Relaxed structures from a DFT study of Si vacancy in Ru2Si (Pnma)

They can include metastable forms and reference structures, such as a clean host or a free molecule. Learned potentials proposed many of the starting structures, and made any amorphous part.

A periodic cell (Ru64Si31), relaxed in r2SCAN:
95
Lattice="0 -8.0107 7.3918 0 8.0107 7.3918 -10.5297 0 7.3918" pbc="T T T"
Si -1.051 0.997 2.968
Ru -1.764 -1.001 4.177
Ru -1.759 3.016 4.183
Si -4.214 -1.001 4.408
Ru -0.089 -3.011 5.239
Ru -0.089 1.009 5.239
Ru -5.335 0.986 5.267
Ru -0.083 5.001 5.314
Ru -2.703 -2.998 5.828
Ru -2.703 0.997 5.828
Si -1.588 -4.985 6.686
Si -6.747 -1 6.659
Si -1.615 -1.001 6.665
Si -1.588 2.983 6.686
Ru -4.342 3.043 6.909
Ru -4.321 -1 6.954
Ru -0.906 -6.987 7.876
Ru -6.116 -3.019 7.889
Ru -0.837 -2.982 7.871
Ru -6.117 1.018 7.888
Ru -0.836 0.981 7.871
Ru -0.906 4.985 7.876
Si -3.673 -3.024 8.095
Si -8.959 0.989 8.091
Si -3.673 1.023 8.095
Si -3.675 5.019 8.117
Ru -7.814 -1.001 8.928
Ru -2.517 -4.928 9.014
Ru -2.517 2.927 9.014
Ru -7.824 2.994 8.954
Ru -2.549 7.01 8.959
Ru -2.47 -1 9.079
Ru -5.193 -5.016 9.519
Ru -10.454 -1.001 9.519
Ru -5.177 -1 9.539
Ru -5.193 3.015 9.519
Si -6.347 -3.016 10.37
Ru -1.118 -2.847 10.404
Ru -1.117 0.846 10.403
Si -6.347 1.015 10.37
Si -6.347 5.013 10.356
Si -1.052 5.012 10.359
Ru -3.494 -6.999 10.589
Ru -8.793 -3.006 10.578
Ru -3.618 -2.988 10.576
Ru -8.793 1.005 10.578
Ru -3.618 0.987 10.576
Ru -3.494 4.998 10.589
Ru -7.04 -1 11.541
Ru -7.052 -5.038 11.567
Ru -7.052 3.037 11.567
Ru -1.76 2.993 11.575
Ru -7.001 7.01 11.55
Si -9.506 -5.014 11.781
Si -4.252 -5.031 11.815
Si -9.48 -1.001 11.819
Si -9.506 3.013 11.781
Si -4.252 3.03 11.815
Si -4.095 -1 11.853
Ru -5.355 -3.011 12.649
Ru -5.355 1.01 12.649
Ru -0.083 1.009 12.705
Ru -5.335 5.023 12.659
Ru -2.708 -2.964 13.147
Ru -2.708 0.963 13.147
Ru -7.963 -7.043 13.228
Ru -7.976 -3.006 13.181
Ru -7.976 1.005 13.181
Ru -7.963 5.042 13.228
Si -6.805 -5.005 14.046
Si -6.819 -1.001 14.019
Si -1.635 -1 14.022
Si -6.805 3.004 14.046
Ru -9.654 -5.024 14.264
Ru -9.661 -1.001 14.297
Ru -4.379 -1.001 14.286
Ru -9.654 3.023 14.264
Ru -4.342 2.967 14.302
Ru -9.754 7.01 14.301
Ru -6.152 -3.001 15.273
Ru -6.152 1 15.273
Si -8.868 -3.045 15.445
Si -8.868 1.044 15.445
Si -3.675 0.99 15.509
Si -8.96 5.021 15.483
Ru -7.847 -1.001 16.324
Ru -7.824 3.015 16.346
Si -10.327 -1.001 16.698
Ru -10.466 -4.971 16.9
Ru -5.193 -1.001 16.898
Ru -10.466 2.97 16.9
Si -6.347 0.997 17.748
Ru -8.857 -2.963 18.004
Ru -8.857 0.962 18.004
Si -9.377 -1.001 19.322

A periodic cell (Ru64Si31), relaxed in r2SCAN:
95
Lattice="0 -8.0107 7.3918 0 8.0107 7.3918 -10.5297 0 7.3918" pbc="T T T"
Si -1.008 0.955 2.949
Ru -1.762 -1.01 4.146
Ru -1.667 2.88 4.251
Si -4.211 -0.995 4.406
Ru -0.072 -2.979 5.277
Ru -0.056 0.941 5.291
Ru -5.353 0.958 5.274
Ru -0.069 4.954 5.333
Ru -2.697 -2.98 5.772
Ru -2.699 0.951 5.825
Si -1.543 -1.02 6.637
Si -1.575 -4.933 6.69
Si -6.79 -1.007 6.678
Si -1.58 2.946 6.72
Ru -4.372 3.032 6.89
Ru -4.34 -0.976 6.952
Ru -0.942 5.007 7.821
Ru -0.957 -6.959 7.857
Ru -6.063 -3.007 7.884
Ru -0.904 -2.943 7.938
Ru -0.901 0.949 7.913
Ru -6.116 0.999 7.893
Si -3.614 -2.989 7.976
Si -9.007 0.985 8.108
Si -3.659 1.044 8.075
Si -3.676 5.015 8.085
Ru -7.829 -1.02 8.924
Ru -2.543 6.984 8.91
Ru -7.841 2.987 8.955
Ru -2.562 3.042 8.954
Ru -2.525 -4.841 9.084
Ru -2.545 -1.05 9.149
Ru -10.442 -1.019 9.506
Ru -5.168 -0.955 9.482
Ru -5.212 3.056 9.5
Ru -5.169 -4.893 9.654
Si -6.477 -2.967 10.295
Si -6.373 5.018 10.307
Si -6.317 1.028 10.38
Si -1.167 0.976 10.395
Si -1.035 4.995 10.366
Ru -3.483 -7.022 10.55
Si -3.653 -3.036 10.509
Ru -1.241 -2.907 10.513
Ru -3.604 1.118 10.547
Ru -8.829 -2.994 10.61
Ru -8.77 0.983 10.603
Ru -3.498 5.015 10.579
Ru -7.082 -5.035 11.602
Ru -6.933 -0.99 11.572
Ru -7.016 3.03 11.577
Ru -1.76 3.007 11.592
Ru -7.006 6.993 11.574
Ru -3.889 -1.007 11.748
Si -9.527 -5.009 11.79
Si -9.474 2.974 11.801
Si -4.235 3.071 11.84
Si -4.115 -5.154 11.894
Si -9.399 -1.003 11.859
Ru -5.302 -3.103 12.504
Ru -0.103 0.957 12.607
Ru -5.308 0.998 12.65
Ru -5.349 5.034 12.651
Ru -2.698 -2.994 13.026
Ru -2.739 0.961 13.124
Ru -7.982 -7.039 13.221
Ru -7.962 -3.009 13.219
Ru -7.948 1.023 13.227
Ru -7.96 5.016 13.26
Si -1.626 -0.987 13.918
Si -6.843 -5.027 14.076
Si -6.835 -0.961 14.075
Si -6.795 3.015 14.083
Ru -9.67 -5.039 14.249
Ru -4.381 -1.059 14.205
Ru -9.626 -1.004 14.348
Ru -9.669 2.99 14.289
Ru -4.317 2.963 14.34
Ru -9.745 7.01 14.277
Ru -6.134 -3.001 15.215
Ru -6.109 1.038 15.329
Si -8.976 -3.036 15.523
Si -3.675 0.946 15.482
Si -8.952 1.014 15.514
Si -9.022 5.004 15.507
Ru -7.808 -1.003 16.369
Ru -7.816 3.03 16.363
Ru -10.481 -4.97 16.926
Ru -5.179 -1.013 16.911
Ru -10.47 2.998 16.903
Ru -10.462 -0.936 16.991
Si -6.309 0.999 17.771
Ru -8.834 -3.017 18.02
Ru -8.751 1.014 17.994
Si -9.415 -1.027 19.238

A periodic cell (Ru64Si31), relaxed in r2SCAN:
95
Lattice="0 -8.0107 7.3918 0 8.0107 7.3918 -10.5297 0 7.3918" pbc="T T T"
Si -1.009 0.973 3.007
Ru -1.779 -1.007 4.198
Ru -1.712 3.007 4.165
Si -4.236 -0.995 4.404
Ru -0.072 -3.025 5.174
Ru -5.353 0.988 5.241
Ru -0.097 0.992 5.331
Ru -0.108 5.052 5.281
Ru -2.687 -3.062 5.782
Ru -2.709 1.01 5.864
Si -6.784 -1.006 6.648
Si -1.562 -5.02 6.66
Si -1.616 -0.982 6.666
Si -1.6 2.982 6.692
Ru -4.323 -1.008 6.917
Ru -4.381 3.02 6.915
Ru -0.844 -3.023 7.785
Ru -0.887 5.01 7.85
Ru -0.873 -7.017 7.881
Ru -6.129 -2.997 7.899
Ru -6.128 0.994 7.861
Ru -0.861 0.989 8.041
Si -3.671 -3.012 8.1
Si -8.923 0.996 8.089
Si -3.67 1.014 8.148
Si -3.716 5.03 8.115
Ru -2.489 -4.912 9.028
Ru -2.47 -1.084 9.031
Ru -7.811 -1 8.954
Ru -7.809 2.969 8.955
Ru -2.548 3.034 8.975
Ru -2.562 7.011 8.971
Ru -5.185 -5.018 9.538
Ru -10.452 -1.033 9.544
Ru -5.145 -0.988 9.524
Ru -5.183 2.994 9.538
Ru -1.066 -2.938 10.251
Si -6.36 1.01 10.341
Si -1.145 5.017 10.333
Si -6.29 -3.005 10.381
Si -6.321 4.997 10.381
Ru -3.459 -6.996 10.607
Ru -8.729 -3.008 10.598
Ru -3.566 -2.994 10.622
Ru -8.821 0.994 10.617
Ru -3.409 0.998 10.594
Ru -3.553 5.011 10.594
Ru -1.665 -0.804 11.504
Ru -1.686 2.896 11.494
Ru -7.049 6.996 11.546
Ru -7.066 -5.023 11.569
Ru -6.996 -0.99 11.554
Ru -7.082 3.017 11.567
Si -9.539 -5.08 11.751
Si -4.208 -5.027 11.832
Si -9.444 -0.999 11.848
Si -4.17 -0.983 11.841
Si -9.548 3.018 11.789
Si -4.167 3.008 11.833
Ru -5.324 1.031 12.61
Ru -5.348 -3.015 12.67
Ru -0.152 0.967 12.682
Ru -5.346 4.999 12.667
Ru -7.989 -7.043 13.19
Ru -7.978 -2.991 13.188
Ru -2.72 -2.982 13.214
Ru -7.973 0.996 13.199
Ru -2.732 1.024 13.248
Ru -7.983 5.026 13.226
Si -6.838 -5.017 14.041
Si -6.824 -1.011 14.037
Si -6.809 3.019 14.04
Si -1.636 -0.996 14.054
Ru -9.63 -5.02 14.237
Ru -9.693 -1.027 14.309
Ru -4.391 -0.986 14.297
Ru -9.681 3.018 14.264
Ru -4.363 2.995 14.335
Ru -9.687 7.007 14.337
Ru -6.168 -3.02 15.293
Ru -6.169 1.004 15.261
Si -8.931 1.038 15.442
Si -8.895 -3.065 15.462
Si -8.96 5.002 15.508
Si -3.733 1.005 15.569
Ru -7.875 -1.023 16.317
Ru -7.821 3.008 16.338
Si -10.403 -0.883 16.76
Ru -10.423 -5.057 16.853
Ru -5.222 -0.982 16.906
Ru -10.462 3.097 16.887
Si -6.444 1.003 17.726
Ru -8.919 0.929 17.931
Ru -8.833 -2.991 17.992
Si -9.457 -1.003 19.283

A periodic cell (Ru64Si31), relaxed in r2SCAN:
95
Lattice="0 -8.0107 7.3918 0 8.0107 7.3918 -10.5297 0 7.3918" pbc="T T T"
Si -1.093 0.919 2.984
Ru -1.748 2.994 4.101
Ru -1.737 -1.031 4.301
Si -4.172 -0.993 4.465
Ru -0.149 4.979 5.214
Ru -5.309 0.983 5.275
Ru -0.077 1.042 5.255
Ru -0.146 -2.971 5.392
Ru -2.773 -3.101 5.87
Ru -2.652 0.9 5.908
Si -6.801 -1.011 6.63
Si -1.607 3.03 6.609
Si -1.458 -4.958 6.672
Ru -4.371 3.026 6.878
Ru -1.534 -1.261 7.04
Ru -4.328 -1.019 6.998
Ru -0.896 5.015 7.838
Ru -0.876 -7.022 7.874
Ru -6.213 -2.992 7.876
Ru -6.159 0.97 7.889
Ru -0.822 1.07 7.88
Si -3.842 -3.062 8.126
Si -8.908 0.956 8.092
Si -3.753 1.061 8.098
Si -3.658 5.005 8.14
Ru -2.509 -4.914 8.923
Ru -7.811 3.019 8.941
Ru -2.533 3.013 8.944
Ru -7.819 -1.02 8.967
Ru -2.542 6.997 8.988
Si -2.591 -1.048 9.246
Ru -5.188 -4.984 9.515
Ru -10.456 -1.026 9.511
Ru -5.173 2.986 9.513
Ru -5.2 -1.024 9.571
Ru -0.961 -3.023 9.972
Si -6.33 5.004 10.348
Si -6.376 -3.011 10.375
Si -6.349 1.001 10.373
Si -0.976 1.078 10.4
Si -1.042 5.028 10.399
Ru -3.465 -3 10.549
Ru -3.428 0.958 10.505
Ru -3.505 -6.983 10.571
Ru -8.783 1.018 10.589
Ru -3.509 4.998 10.637
Ru -8.816 -3.008 10.692
Ru -1.677 -0.979 11.536
Ru -7.028 -5.022 11.598
Ru -7.093 -1 11.608
Ru -7.031 3.019 11.566
Ru -1.765 3.022 11.581
Ru -7.062 6.994 11.57
Si -9.482 -5.031 11.799
Si -4.218 -4.992 11.795
Si -9.549 -0.976 11.78
Si -4.146 -1.006 11.849
Si -9.491 3.035 11.787
Si -4.22 2.96 11.793
Ru -5.362 -2.983 12.636
Ru -5.325 0.969 12.624
Ru -0.069 0.994 12.674
Ru -5.371 5.003 12.657
Ru -7.958 -7.028 13.193
Ru -2.746 -2.993 13.194
Ru -7.968 1.025 13.187
Ru -2.694 1.029 13.213
Ru -8.023 5.01 13.207
Ru -8.002 -3.011 13.302
Si -1.615 -1.001 14.04
Si -6.823 -5.021 14.073
Si -6.803 -1.005 14.057
Si -6.877 3.018 14.061
Ru -9.556 -0.948 14.248
Ru -9.597 -5.043 14.28
Ru -4.367 -1.009 14.321
Ru -4.446 2.947 14.293
Ru -9.665 3.004 14.288
Ru -9.672 6.991 14.291
Ru -6.089 -3.014 15.275
Ru -6.162 1.004 15.271
Si -8.847 1.046 15.491
Si -3.685 0.978 15.505
Si -8.974 5.003 15.543
Si -9.271 -3.01 15.554
Ru -7.825 -1.035 16.32
Ru -7.822 3.026 16.379
Ru -10.435 -0.91 16.739
Ru -10.412 -5.126 16.83
Ru -5.186 -1.001 16.936
Ru -10.448 3.06 16.908
Si -6.329 0.995 17.779
Ru -8.805 -3.007 17.968
Ru -8.802 0.967 17.981
Si -9.542 -1.037 19.177

A periodic cell (Ru64Si31), relaxed in r2SCAN:
95
Lattice="0 -8.0107 7.3918 0 8.0107 7.3918 -10.5297 0 7.3918" pbc="T T T"
Si -1.038 0.943 2.964
Ru -1.785 -1.032 4.139
Ru -1.728 2.953 4.232
Si -4.222 -0.994 4.435
Ru -0.088 -2.992 5.199
Ru -0.089 0.936 5.253
Ru -5.349 0.973 5.271
Si -0.142 5.075 5.402
Ru -2.713 -3.002 5.829
Ru -2.726 0.933 5.829
Si -6.785 -1.009 6.633
Si -1.535 -4.984 6.667
Si -1.557 -1.02 6.663
Si -1.717 2.927 6.733
Ru -4.37 3.01 6.913
Ru -4.342 -1.003 6.966
Ru -0.984 5.091 7.75
Ru -0.954 -7.107 7.801
Ru -6.13 -3.003 7.89
Ru -0.827 -3.006 7.855
Ru -6.16 1.002 7.874
Ru -0.899 0.981 7.89
Si -3.702 -3.001 8.141
Si -8.974 0.972 8.067
Si -3.71 1.008 8.14
Si -3.688 5.043 8.114
Ru -7.841 -1.017 8.879
Ru -2.495 -4.904 9.037
Ru -7.83 2.984 8.951
Ru -2.57 3.034 8.987
Ru -2.512 7.019 8.954
Ru -2.463 -1.122 9.084
Ru -5.19 -5.009 9.514
Ru -10.444 -1.033 9.487
Ru -5.168 -1 9.548
Ru -5.198 2.985 9.52
Ru -1.089 -3.017 10.302
Si -6.387 5.006 10.34
Si -1.103 5.004 10.288
Si -6.308 -3.003 10.379
Si -6.32 1.009 10.373
Si -1.023 1.04 10.37
Ru -3.491 -6.989 10.578
Ru -8.733 -2.994 10.567
Ru -3.586 -3.02 10.648
Ru -8.771 0.946 10.566
Ru -3.454 0.982 10.582
Ru -3.546 5.007 10.611
Ru -7.017 -5.026 11.552
Ru -7.008 -0.986 11.574
Ru -7.042 3.031 11.563
Ru -1.762 3.013 11.58
Ru -7.038 6.981 11.564
Ru -1.683 -0.979 11.686
Si -9.473 -4.966 11.769
Si -4.235 -5.045 11.825
Si -9.445 -1.024 11.814
Si -9.448 2.913 11.755
Si -4.2 2.997 11.803
Si -4.15 -0.969 11.871
Ru -0.083 1.055 12.649
Ru -5.333 -3.008 12.674
Ru -5.328 1.033 12.654
Ru -5.37 5.004 12.661
Ru -7.986 -7.029 13.188
Ru -7.978 -3.013 13.2
Ru -2.674 -3.005 13.233
Ru -7.976 1.03 13.192
Ru -8.021 5.005 13.236
Ru -2.68 1.036 13.25
Si -6.842 -5.011 14.043
Si -6.852 -1.004 14.05
Si -6.762 3.011 14.022
Ru -9.815 3.053 14.154
Ru -9.781 7.005 14.227
Ru -9.624 -5.008 14.262
Ru -9.624 -1.002 14.287
Ru -4.408 -0.996 14.3
Ru -4.331 2.999 14.33
Ru -6.156 -3.01 15.28
Ru -6.143 0.997 15.267
Si -8.975 1.052 15.437
Si -8.91 -3.004 15.528
Si -3.674 0.972 15.499
Si -9.023 5.004 15.497
Ru -7.814 -0.98 16.348
Ru -7.844 3.024 16.264
Ru -10.448 -5.115 16.864
Ru -5.179 -0.998 16.913
Ru -10.411 -0.939 16.908
Ru -10.467 3.065 16.856
Si -6.319 0.983 17.757
Ru -8.777 1.061 17.95
Ru -8.922 -3.012 18.073
Si -9.438 -0.904 19.188
